Relaxed structures: Fm-3m KCl(100) on Pm-3m Sr3BiN(110)

6 cells of KCl(100) on 3 of Sr3BiN(110), with [011] along [1-11]; the film is strained by +2.2% and −3.6% in the plane and +0.4% along its normal. The learned potential PET-MAD placed the film on the substrate, for up to three pairs of terminations. DFT then relaxed up to 6 Å on each side of the interface, with the rest of the substrate held and the rest of the film rigid, and the same atoms of each slab alone.

The interface (18 Bi, 36 Cl, 36 K, 18 N and 54 Sr atoms), relaxed in r2SCAN+rVV10:
162
Lattice="5.2091 7.3668 0 -10.4183 7.3668 0 0 0 53.76" pbc="T T F"
Sr -2.604 2.093 7.197
Sr -7.814 9.46 7.197
Sr -2.605 9.46 7.197
Sr -5.206 7.148 8.521
Sr 0.003 7.148 8.521
Sr -5.206 14.515 8.521
N -7.817 7.582 8.59
N -2.608 7.582 8.59
N 2.601 7.582 8.59
Bi 0.001 3.574 8.729
Bi -5.208 10.941 8.729
Bi 0.001 10.941 8.729
Sr -2.602 5.397 10.257
Sr 2.607 5.397 10.257
Sr -2.602 12.764 10.257
Sr -7.813 9.079 10.606
Sr -2.604 9.079 10.606
Sr 2.605 9.079 10.606
Bi 0 0 12.283
Sr -5.209 3.683 12.283
N -2.605 3.683 12.283
Sr 0 3.683 12.283
N 2.605 3.683 12.283
Bi -5.209 7.367 12.283
Bi 0 7.367 12.283
Sr -5.209 11.05 12.283
N -2.605 11.05 12.283
Sr -2.605 1.842 14.125
Sr -7.814 5.525 14.125
Sr -2.605 5.525 14.125
Sr 2.605 5.525 14.125
Sr -7.814 9.209 14.125
Sr -2.605 9.209 14.125
Sr 0 0 15.967
Bi -5.209 3.683 15.967
Bi 0 3.683 15.967
N -7.814 7.367 15.967
Sr -5.209 7.367 15.967
N -2.605 7.367 15.967
Sr 0 7.367 15.967
N 2.605 7.367 15.967
Bi -5.209 11.05 15.967
Sr -2.605 1.842 17.809
Sr -7.814 5.525 17.809
Sr -2.605 5.525 17.809
Sr 2.605 5.525 17.809
Sr -7.814 9.209 17.809
Sr -2.605 9.209 17.809
Bi 0 0 19.65
Sr -5.209 3.683 19.65
N -2.605 3.683 19.65
Sr 0 3.683 19.65
N 2.605 3.683 19.65
Bi -5.209 7.367 19.65
Bi 0 7.367 19.65
Sr -5.209 11.05 19.65
N -2.605 11.05 19.65
Sr -2.605 1.842 21.492
Sr -7.814 5.525 21.492
Sr -2.605 5.525 21.492
Sr 2.605 5.525 21.492
Sr -7.814 9.209 21.492
Sr -2.605 9.209 21.492
Sr 0.001 0.032 23.331
Bi -0.004 3.638 23.309
N -7.821 7.356 23.337
Sr -5.222 7.413 23.321
N -2.61 7.384 23.324
Sr -0.005 7.375 23.337
N 2.604 7.358 23.341
Bi -5.211 10.99 23.323
Bi -0.018 10.991 23.325
Sr -2.68 5.394 24.957
Sr 2.669 5.361 25
Sr -2.636 12.713 24.995
Sr -7.812 9.075 25.344
Sr 2.554 9.061 25.34
Sr -2.592 9.09 25.35
Sr -0.093 3.566 26.867
N -2.612 3.939 26.944
Bi -5.215 7.319 26.877
Bi -0.01 7.294 26.91
Bi -5.235 14.645 26.918
N 2.537 3.811 27.044
N -2.599 11.236 27.089
Sr 0.031 10.885 27.169
Sr -5.192 10.797 27.282
Sr 2.535 5.77 28.345
Sr -7.804 5.912 28.29
Sr -2.677 5.859 28.372
K -8.456 9.489 29.76
Cl -4.565 4.244 30.408
Cl -5.455 10.468 30.484
K 1.036 8.409 30.62
K -2.379 10.472 30.585
K -5.083 7.394 30.868
Cl -1.114 1.563 31.046
Cl 1.623 5.226 31.042
Cl -2.023 7.434 31.01
Cl -7.928 6.372 31.126
K -1.359 4.453 31.226
K -5.71 13.42 31.181
Cl 1.035 8.395 33.93
Cl -2.452 10.787 33.89
K -4.645 4.086 33.956
Cl -5.016 7.161 34.004
K -5.512 10.216 33.956
K -1.101 1.594 34.102
K 1.491 5.287 34.109
K -8.048 6.543 34.14
K -1.98 7.745 34.092
Cl -8.5 9.594 34.072
Cl -1.595 4.669 34.159
Cl -5.882 13.261 34.158
Cl -1.132 1.614 37.181
Cl -4.604 4.07 37.181
K -1.566 4.683 37.181
Cl 1.473 5.297 37.181
Cl -8.077 6.525 37.181
K -5.038 7.139 37.181
Cl -2 7.753 37.181
K 1.039 8.367 37.181
K -8.511 9.595 37.181
Cl -5.473 10.209 37.181
K -2.434 10.822 37.181
K -5.907 13.278 37.181
K -1.132 1.614 40.313
K -4.604 4.07 40.313
Cl -1.566 4.683 40.313
K 1.473 5.297 40.313
K -8.077 6.525 40.313
Cl -5.038 7.139 40.313
K -2 7.753 40.313
Cl 1.039 8.367 40.313
Cl -8.511 9.595 40.313
K -5.473 10.209 40.313
Cl -2.434 10.822 40.313
Cl -5.907 13.278 40.313
Cl -1.128 1.62 43.441
Cl -4.601 4.076 43.441
K -1.559 4.69 43.441
Cl 1.477 5.303 43.441
Cl -8.073 6.531 43.441
K -5.031 7.146 43.441
Cl -1.996 7.759 43.441
K 1.046 8.374 43.441
K -8.504 9.601 43.441
Cl -5.469 10.215 43.441
K -2.427 10.829 43.441
K -5.899 13.285 43.441
K -1.132 1.618 46.539
K -4.605 4.074 46.539
K 1.472 5.302 46.539
K -8.078 6.53 46.539
K -2 7.757 46.539
K -5.473 10.213 46.539
Cl -1.567 4.689 46.565
Cl -5.04 7.144 46.565
Cl 1.038 8.372 46.565
Cl -8.513 9.6 46.565
Cl -2.435 10.828 46.565
Cl -5.908 13.283 46.565

The strained slab of Fm-3m KCl(100) alone (36 Cl and 36 K atoms), relaxed in r2SCAN+rVV10:
72
Lattice="5.2091 7.3668 0 -10.4183 7.3668 0 0 0 28.8" pbc="T T F"
Cl -1.126 1.623 6.583
Cl -4.598 4.074 6.586
K -1.56 4.694 6.622
Cl 1.478 5.306 6.587
Cl -8.072 6.535 6.586
K -5.03 7.141 6.608
Cl -1.995 7.765 6.591
K 1.046 8.372 6.607
K -8.507 9.601 6.602
Cl -5.47 10.214 6.583
K -2.43 10.839 6.61
K -5.901 13.284 6.62
K -1.127 1.618 9.698
K -4.602 4.071 9.708
Cl -1.563 4.689 9.708
K 1.476 5.301 9.703
K -8.071 6.528 9.702
Cl -5.035 7.141 9.707
K -1.993 7.76 9.706
Cl 1.043 8.371 9.705
Cl -8.507 9.599 9.709
K -5.466 10.21 9.704
Cl -2.43 10.828 9.708
Cl -5.902 13.282 9.709
Cl -1.128 1.613 12.834
Cl -4.601 4.069 12.834
K -1.562 4.683 12.834
Cl 1.477 5.296 12.834
Cl -8.073 6.524 12.834
K -5.035 7.138 12.834
Cl -1.996 7.752 12.834
K 1.042 8.366 12.834
K -8.508 9.594 12.834
Cl -5.469 10.208 12.834
K -2.43 10.822 12.834
K -5.903 13.277 12.834
K -1.128 1.613 15.966
K -4.601 4.069 15.966
Cl -1.562 4.683 15.966
K 1.477 5.296 15.966
K -8.073 6.524 15.966
Cl -5.035 7.138 15.966
K -1.996 7.752 15.966
Cl 1.042 8.366 15.966
Cl -8.508 9.594 15.966
K -5.469 10.208 15.966
Cl -2.43 10.822 15.966
Cl -5.903 13.277 15.966
Cl -1.124 1.619 19.093
Cl -4.597 4.075 19.093
K -1.555 4.689 19.093
Cl 1.48 5.303 19.093
Cl -8.07 6.531 19.093
K -5.028 7.145 19.093
Cl -1.992 7.758 19.093
K 1.05 8.373 19.093
K -8.5 9.601 19.093
Cl -5.465 10.214 19.093
K -2.423 10.829 19.093
K -5.896 13.284 19.093
K -1.129 1.618 22.192
K -4.601 4.073 22.192
Cl -1.563 4.688 22.217
K 1.476 5.301 22.192
K -8.074 6.529 22.192
Cl -5.036 7.143 22.217
K -1.997 7.757 22.192
Cl 1.041 8.371 22.217
Cl -8.509 9.599 22.217
K -5.469 10.212 22.192
Cl -2.432 10.827 22.217
Cl -5.904 13.282 22.217
